Relaxed structures from a DFT study of tmeda adsorbed on Si-terminated CoSi2(111) precovered with 16.1 Si per nm²

They can include metastable forms and reference structures, such as a clean host or a free molecule. Learned potentials proposed many of the starting structures, and made any amorphous part.

A slab (C6Co36H16N2Si90), relaxed in rev-vdW-DF2 with the first 54 atoms held:
150
Lattice="11.3475 0 0 -5.6737 9.8272 0 0 0 32.5" pbc="T T F"
Si 0 2.184 6
Si 3.783 2.184 6
Si 7.565 2.184 6
Si -1.891 5.46 6
Si 1.891 5.46 6
Si 5.674 5.46 6
Si -3.782 8.735 6
Si 0 8.735 6
Si 3.783 8.735 6
Co 1.891 1.092 6.772
Co 5.674 1.092 6.772
Co 9.456 1.092 6.772
Co 0 4.368 6.772
Co 3.783 4.368 6.772
Co 7.565 4.368 6.772
Co -1.891 7.643 6.772
Co 1.891 7.643 6.772
Co 5.674 7.643 6.772
Si 0 0 7.544
Si 3.783 0 7.544
Si 7.565 0 7.544
Si -1.891 3.276 7.544
Si 1.891 3.276 7.544
Si 5.674 3.276 7.544
Si -3.783 6.552 7.544
Si 0 6.552 7.544
Si 3.783 6.552 7.544
Si 1.891 1.092 9.088
Si 5.674 1.092 9.088
Si 9.456 1.092 9.088
Si 0 4.368 9.088
Si 3.783 4.368 9.088
Si 7.565 4.368 9.088
Si -1.891 7.643 9.088
Si 1.891 7.643 9.088
Si 5.674 7.643 9.088
Co 0 0 9.861
Co 3.783 0 9.861
Co 7.565 0 9.861
Co -1.891 3.276 9.861
Co 1.891 3.276 9.861
Co 5.674 3.276 9.861
Co -3.783 6.552 9.861
Co 0 6.552 9.861
Co 3.783 6.552 9.861
Si 0 2.184 10.633
Si 3.783 2.184 10.633
Si 7.565 2.184 10.633
Si -1.891 5.46 10.633
Si 1.891 5.46 10.633
Si 5.674 5.46 10.633
Si -3.782 8.735 10.633
Si 0 8.735 10.633
Si 3.783 8.735 10.633
Si -1.872 3.263 12.185
Si 1.914 3.265 12.184
Si 5.693 3.26 12.182
Si -3.762 6.547 12.178
Si 0.021 6.548 12.183
Si 3.802 6.547 12.178
Si -5.654 9.814 12.182
Si -1.869 9.817 12.172
Si 1.907 9.815 12.172
Co -1.873 5.455 12.944
Co 1.912 5.455 12.946
Co 5.691 5.451 12.936
Co 0.02 2.172 12.953
Co 3.801 2.171 12.958
Co 7.582 2.169 12.955
Co -3.761 8.729 12.956
Co 0.018 8.727 12.966
Co 3.797 8.727 12.954
Si 1.902 1.085 13.718
Si 5.687 1.087 13.722
Si 9.473 1.084 13.713
Si 0.016 4.364 13.699
Si 3.799 4.365 13.704
Si 7.578 4.363 13.695
Si -1.88 7.633 13.717
Si 1.909 7.633 13.719
Si 5.688 7.633 13.702
Si 0.011 2.184 15.242
Si 3.79 2.196 15.24
Si 7.574 2.193 15.236
Si -1.887 5.459 15.234
Si 1.905 5.462 15.236
Si 5.681 5.46 15.225
Si -3.789 8.72 15.239
Si 0.009 8.712 15.244
Si 3.803 8.722 15.238
Co 0.01 4.376 16.038
Co 7.567 4.365 16.04
Co 1.891 1.092 16.099
Co 5.682 1.098 16.123
Co 9.474 1.095 16.088
Co 3.793 4.37 16.057
Co -1.888 7.63 16.104
Co 1.902 7.634 16.111
Co 5.679 7.637 16.06
Si -1.893 9.819 16.581
Si 1.91 9.824 16.59
Si -1.883 3.289 16.739
Si 1.897 3.289 16.75
Si 5.679 3.296 16.751
Si 0.006 6.542 16.769
Si 3.8 6.543 16.772
Si 7.558 6.537 16.76
Si 5.678 9.81 16.763
Si 7.571 4.342 18.342
Si 0.008 4.356 18.339
Si 1.848 1.118 18.427
Si 9.485 1.111 18.407
Si 3.783 4.353 18.368
Si -1.898 7.579 18.427
Si 1.898 7.571 18.437
Si 5.673 7.625 18.37
Si 5.675 1.134 18.451
Si -1.914 9.816 19.259
Si 1.907 9.8 19.269
Si -1.866 3.317 19.392
Si 1.872 3.318 19.425
Si 5.685 3.338 19.442
Si -0.001 6.465 19.447
Si 3.825 6.498 19.438
Si 7.53 6.476 19.4
Si 5.662 9.793 19.436
H -0.261 8.459 21.092
H 5.977 1.391 21.249
N 7.565 0.046 21.412
H -3.866 9.015 21.401
N -1.878 9.759 21.358
H 9.544 0.811 21.459
H 4.067 2.049 21.538
H 8.254 2.054 21.495
H -2.593 7.76 21.459
H 1.632 7.758 21.61
H 2.394 1.473 21.684
H 3.306 8.34 21.722
C -2.88 8.758 21.813
C -0.533 9.266 21.796
C 6.221 0.511 21.869
C 8.552 1.062 21.86
C 3.436 1.249 21.948
C 2.268 8.563 22.002
H -0.662 8.792 22.785
H 6.331 0.867 22.909
H -2.922 8.765 22.916
H 8.587 1.07 22.964
H 3.538 1.204 23.046
H 2.184 8.616 23.102

A slab (C6Co36H16N2Si90), relaxed in rev-vdW-DF2 with the first 54 atoms held:
150
Lattice="11.3475 0 0 -5.6737 9.8272 0 0 0 32.5" pbc="T T F"
Si 0 2.184 6
Si 3.783 2.184 6
Si 7.565 2.184 6
Si -1.891 5.46 6
Si 1.891 5.46 6
Si 5.674 5.46 6
Si -3.782 8.735 6
Si 0 8.735 6
Si 3.783 8.735 6
Co 1.891 1.092 6.772
Co 5.674 1.092 6.772
Co 9.456 1.092 6.772
Co 0 4.368 6.772
Co 3.783 4.368 6.772
Co 7.565 4.368 6.772
Co -1.891 7.643 6.772
Co 1.891 7.643 6.772
Co 5.674 7.643 6.772
Si 0 0 7.544
Si 3.783 0 7.544
Si 7.565 0 7.544
Si -1.891 3.276 7.544
Si 1.891 3.276 7.544
Si 5.674 3.276 7.544
Si -3.783 6.552 7.544
Si 0 6.552 7.544
Si 3.783 6.552 7.544
Si 1.891 1.092 9.088
Si 5.674 1.092 9.088
Si 9.456 1.092 9.088
Si 0 4.368 9.088
Si 3.783 4.368 9.088
Si 7.565 4.368 9.088
Si -1.891 7.643 9.088
Si 1.891 7.643 9.088
Si 5.674 7.643 9.088
Co 0 0 9.861
Co 3.783 0 9.861
Co 7.565 0 9.861
Co -1.891 3.276 9.861
Co 1.891 3.276 9.861
Co 5.674 3.276 9.861
Co -3.783 6.552 9.861
Co 0 6.552 9.861
Co 3.783 6.552 9.861
Si 0 2.184 10.633
Si 3.783 2.184 10.633
Si 7.565 2.184 10.633
Si -1.891 5.46 10.633
Si 1.891 5.46 10.633
Si 5.674 5.46 10.633
Si -3.782 8.735 10.633
Si 0 8.735 10.633
Si 3.783 8.735 10.633
Si -1.865 3.259 12.184
Si 1.923 3.257 12.181
Si 5.702 3.26 12.178
Si -3.758 6.533 12.183
Si 0.028 6.535 12.187
Si 3.812 6.534 12.183
Si -5.646 9.812 12.179
Si -1.861 9.814 12.184
Si 1.92 9.816 12.182
Co 0.027 2.17 12.943
Co -1.872 5.445 12.95
Co 1.919 5.44 12.946
Co -3.757 8.72 12.941
Co 0.027 8.725 12.949
Co 3.808 8.722 12.943
Co 3.81 2.171 12.953
Co 7.589 2.172 12.955
Co 5.698 5.442 12.955
Si 1.908 1.077 13.706
Si 5.695 1.079 13.719
Si 9.482 1.079 13.704
Si 0.018 4.355 13.704
Si 3.799 4.357 13.719
Si 7.586 4.358 13.723
Si -1.871 7.635 13.706
Si 1.914 7.63 13.7
Si 5.694 7.637 13.705
Si 0.022 2.174 15.238
Si 3.781 2.161 15.239
Si 7.605 2.164 15.243
Si 1.909 5.438 15.241
Si -1.881 5.455 15.245
Si 5.694 5.473 15.241
Si -3.765 8.724 15.237
Si 0.027 8.729 15.245
Si 3.802 8.727 15.239
Co 0.006 4.359 16.046
Co -1.868 7.644 16.047
Co 1.914 7.618 16.039
Co 1.907 1.076 16.058
Co 5.691 1.084 16.093
Co 9.484 1.085 16.055
Co 3.797 4.357 16.094
Co 7.581 4.362 16.101
Co 5.689 7.639 16.057
Si 5.688 3.268 16.56
Si -1.873 3.262 16.774
Si 1.889 3.261 16.767
Si 0.015 6.544 16.75
Si 3.804 6.549 16.768
Si -3.763 6.563 16.771
Si -5.656 9.818 16.773
Si -1.882 9.819 16.773
Si 1.921 9.806 16.755
Si 1.906 1.069 18.375
Si 5.692 1.051 18.419
Si 9.501 1.088 18.372
Si -0.002 4.383 18.359
Si 3.766 4.376 18.423
Si 7.618 4.386 18.428
Si -1.839 7.647 18.362
Si 1.905 7.592 18.351
Si 5.685 7.649 18.374
Si 5.692 3.272 19.295
Si 1.948 9.76 19.333
Si -1.833 3.266 19.436
Si 1.846 3.261 19.382
Si 0.021 6.543 19.442
Si -3.733 6.607 19.382
Si 3.792 6.575 19.438
Si -5.649 9.817 19.443
Si -1.889 9.797 19.441
H 7.555 2.24 21.189
N 5.72 3.248 21.333
H 6.127 1.192 21.385
H 5.66 5.366 21.391
H 3.937 2.1 21.476
H 3.703 3.878 21.504
H 7.299 4.655 21.538
C 6.613 2.109 21.747
C 6.247 4.549 21.832
H 9.165 0.74 21.905
C 4.337 3.052 21.852
H 1.395 9.1 22.243
H 6.156 4.592 22.928
C 9.119 0.913 23.003
H 4.35 3.045 22.952
H 9.556 1.901 23.214
C 6.929 1.981 23.251
C 1.478 9.369 23.32
H 9.749 0.147 23.478
N 7.774 0.836 23.558
H 7.451 2.883 23.608
H 6 1.878 23.835
H 2.079 8.586 23.805
H 0.469 9.352 23.761

A slab (C6Co36H16N2Si90), relaxed in rev-vdW-DF2 with the first 54 atoms held:
150
Lattice="11.3475 0 0 -5.6737 9.8272 0 0 0 32.5" pbc="T T F"
Si 0 2.184 6
Si 3.783 2.184 6
Si 7.565 2.184 6
Si -1.891 5.46 6
Si 1.891 5.46 6
Si 5.674 5.46 6
Si -3.782 8.735 6
Si 0 8.735 6
Si 3.783 8.735 6
Co 1.891 1.092 6.772
Co 5.674 1.092 6.772
Co 9.456 1.092 6.772
Co 0 4.368 6.772
Co 3.783 4.368 6.772
Co 7.565 4.368 6.772
Co -1.891 7.643 6.772
Co 1.891 7.643 6.772
Co 5.674 7.643 6.772
Si 0 0 7.544
Si 3.783 0 7.544
Si 7.565 0 7.544
Si -1.891 3.276 7.544
Si 1.891 3.276 7.544
Si 5.674 3.276 7.544
Si -3.783 6.552 7.544
Si 0 6.552 7.544
Si 3.783 6.552 7.544
Si 1.891 1.092 9.088
Si 5.674 1.092 9.088
Si 9.456 1.092 9.088
Si 0 4.368 9.088
Si 3.783 4.368 9.088
Si 7.565 4.368 9.088
Si -1.891 7.643 9.088
Si 1.891 7.643 9.088
Si 5.674 7.643 9.088
Co 0 0 9.861
Co 3.783 0 9.861
Co 7.565 0 9.861
Co -1.891 3.276 9.861
Co 1.891 3.276 9.861
Co 5.674 3.276 9.861
Co -3.783 6.552 9.861
Co 0 6.552 9.861
Co 3.783 6.552 9.861
Si 0 2.184 10.633
Si 3.783 2.184 10.633
Si 7.565 2.184 10.633
Si -1.891 5.46 10.633
Si 1.891 5.46 10.633
Si 5.674 5.46 10.633
Si -3.782 8.735 10.633
Si 0 8.735 10.633
Si 3.783 8.735 10.633
Si -1.86 3.257 12.182
Si 1.919 3.26 12.178
Si 5.699 3.259 12.184
Si -3.755 6.536 12.187
Si 0.029 6.534 12.183
Si 3.806 6.533 12.183
Si -5.644 9.814 12.184
Si -1.862 9.816 12.183
Si 1.918 9.812 12.179
Co 7.591 2.169 12.942
Co -1.865 5.441 12.948
Co 5.693 5.445 12.949
Co -3.755 8.726 12.949
Co 0.025 8.722 12.943
Co 3.807 8.72 12.941
Co 0.028 2.17 12.954
Co 3.805 2.172 12.954
Co 1.914 5.442 12.954
Si 1.912 1.079 13.722
Si 5.699 1.079 13.705
Si 9.472 1.077 13.705
Si 0.016 4.357 13.72
Si 3.803 4.359 13.721
Si 7.582 4.355 13.704
Si -1.869 7.631 13.703
Si 1.911 7.637 13.705
Si 5.694 7.635 13.704
Si -0.002 2.159 15.24
Si 3.821 2.163 15.242
Si 7.584 2.173 15.238
Si -1.875 5.44 15.244
Si 1.908 5.474 15.24
Si 5.683 5.456 15.244
Si -3.756 8.73 15.244
Si 0.018 8.727 15.238
Si 3.799 8.725 15.237
Co 7.568 4.359 16.046
Co -1.87 7.623 16.044
Co 5.698 7.646 16.042
Co 1.911 1.083 16.1
Co 5.697 1.085 16.056
Co 9.47 1.076 16.057
Co 0.014 4.356 16.094
Co 3.797 4.362 16.098
Co 1.904 7.64 16.057
Si 1.905 3.269 16.557
Si 5.689 3.262 16.773
Si 9.452 3.261 16.767
Si -3.768 6.543 16.75
Si 0.019 6.549 16.769
Si 3.802 6.564 16.765
Si -5.667 9.82 16.773
Si -1.861 9.806 16.769
Si 1.906 9.819 16.773
Si 1.911 1.034 18.428
Si 5.707 1.082 18.374
Si 9.464 1.065 18.374
Si -0.021 4.369 18.422
Si 3.824 4.379 18.423
Si 7.552 4.379 18.359
Si -1.883 7.598 18.357
Si 1.898 7.647 18.374
Si 5.725 7.646 18.355
Si 1.899 3.254 19.297
Si 5.718 3.259 19.439
Si 9.402 3.258 19.377
Si -3.768 6.54 19.44
Si 0.004 6.57 19.432
Si 3.834 6.604 19.369
Si -1.834 9.757 19.378
Si 1.907 9.815 19.442
Si 5.667 9.79 19.439
H 1.918 5.364 21.159
N 1.906 3.268 21.324
H 0.09 2.183 21.401
H 3.759 2.23 21.393
H 3.512 4.623 21.382
H 2.301 1.194 21.497
H -0.091 3.959 21.566
C 2.471 4.604 21.735
C 2.751 2.141 21.822
C 0.522 3.091 21.843
H 2.803 2.198 22.919
H 0.553 2.979 22.937
H 4.877 4.002 22.904
C 2.376 5.002 23.203
H 2.69 6.075 23.231
H 1.325 4.988 23.531
C 4.595 4.339 23.911
H 4.934 5.393 24.025
N 3.159 4.196 24.135
H 5.139 3.719 24.635
C 2.818 4.538 25.509
H 1.744 4.376 25.68
H 3.052 5.598 25.755
H 3.379 3.894 26.2
